Relaxed structures: W(110) on TiN(110) (rock salt structure)

The metal film is strained to fit the substrate, and the learned potential PET-MAD placed it. DFT then relaxed the substrate's upper half and the film's two nearest planes, with the rest of the film rigid.

The substrate's slab alone (36 N and 36 Ti atoms), relaxed in r2SCAN+rVV10:
72
Lattice="2.9876 4.2251 0 -11.9505 8.4503 0 0 0 27.3341" pbc="T T F"
N -4.482 4.226 5.5
N -1.494 4.226 5.5
N 1.493 4.226 5.5
N -10.457 8.451 5.5
N -7.469 8.451 5.5
N -4.482 8.451 5.5
Ti -1.494 2.112 5.639
Ti 1.494 2.112 5.639
Ti -7.469 6.337 5.639
Ti -4.482 6.337 5.639
Ti -1.494 6.337 5.639
Ti -7.469 10.562 5.639
N -2.988 2.112 6.949
N 0 2.112 6.949
Ti -2.988 4.225 6.859
Ti -0.001 4.225 6.859
Ti 2.987 4.225 6.859
N -8.963 6.338 6.949
N -5.975 6.338 6.949
N -2.988 6.338 6.949
Ti -8.964 8.45 6.859
Ti -5.976 8.45 6.859
Ti -2.989 8.45 6.859
N -8.963 10.563 6.949
Ti -1.494 2.113 8.447
Ti 1.494 2.113 8.447
N -4.481 4.225 8.447
N -1.494 4.225 8.447
N 1.494 4.225 8.447
Ti -7.469 6.338 8.447
Ti -4.481 6.338 8.447
Ti -1.494 6.338 8.447
N -10.457 8.45 8.447
N -7.469 8.45 8.447
N -4.481 8.45 8.447
Ti -7.469 10.563 8.447
N -2.988 2.112 9.946
N 0 2.112 9.946
N -8.963 6.338 9.946
N -5.975 6.338 9.946
N -2.988 6.338 9.946
N -8.963 10.563 9.946
Ti 0 0 9.973
Ti -5.975 4.225 9.973
Ti -2.987 4.225 9.973
Ti 0 4.225 9.973
Ti -8.963 8.45 9.973
Ti -5.975 8.45 9.973
Ti -1.494 2.112 11.542
Ti 1.493 2.112 11.542
N -4.482 4.225 11.459
N -1.494 4.225 11.459
N 1.494 4.225 11.459
Ti -7.469 6.337 11.542
Ti -4.482 6.337 11.542
Ti -1.494 6.337 11.542
N -10.457 8.45 11.459
N -7.469 8.45 11.459
N -4.482 8.45 11.459
Ti -7.469 10.562 11.542
Ti -2.988 4.224 12.769
Ti 0 4.224 12.769
Ti 2.987 4.224 12.769
Ti -8.963 8.45 12.769
Ti -5.976 8.45 12.769
Ti -2.988 8.45 12.769
N -2.988 2.112 12.902
N 0 2.112 12.902
N -8.963 6.337 12.902
N -5.975 6.337 12.902
N -2.988 6.337 12.902
N -8.963 10.563 12.902

The strained film alone (44 W atoms), relaxed in r2SCAN+rVV10:
44
Lattice="2.9876 4.2251 0 -11.9505 8.4503 0 0 0 27.3341" pbc="T T F"
W -1.916 1.601 15.184
W 0.8 3.138 15.184
W -1.644 4.29 15.184
W -4.089 5.442 15.184
W -6.533 6.595 15.184
W -1.373 6.979 15.184
W -8.978 7.747 15.184
W -3.817 8.131 15.184
W -11.422 8.899 15.184
W -6.262 9.283 15.184
W -8.706 10.436 15.184
W -0.556 2.37 17.373
W -3 3.523 17.373
W 2.16 3.907 17.373
W -5.445 4.675 17.373
W -0.284 5.059 17.373
W -7.889 5.827 17.373
W -2.729 6.211 17.373
W -5.173 7.364 17.373
W -7.618 8.516 17.373
W -10.062 9.668 17.373
W -7.346 11.205 17.373
W -1.914 1.602 19.643
W 0.802 3.138 19.643
W -1.642 4.291 19.643
W -4.087 5.443 19.643
W -6.531 6.595 19.643
W -1.371 6.979 19.643
W -8.976 7.747 19.643
W -3.815 8.132 19.643
W -11.42 8.9 19.643
W -6.26 9.284 19.643
W -8.704 10.436 19.643
W -0.556 2.37 21.878
W -3 3.522 21.878
W 2.16 3.906 21.878
W -5.445 4.675 21.878
W -0.284 5.059 21.878
W -7.889 5.827 21.878
W -2.729 6.211 21.878
W -5.173 7.363 21.878
W -7.617 8.516 21.878
W -10.062 9.668 21.878
W -7.346 11.204 21.878
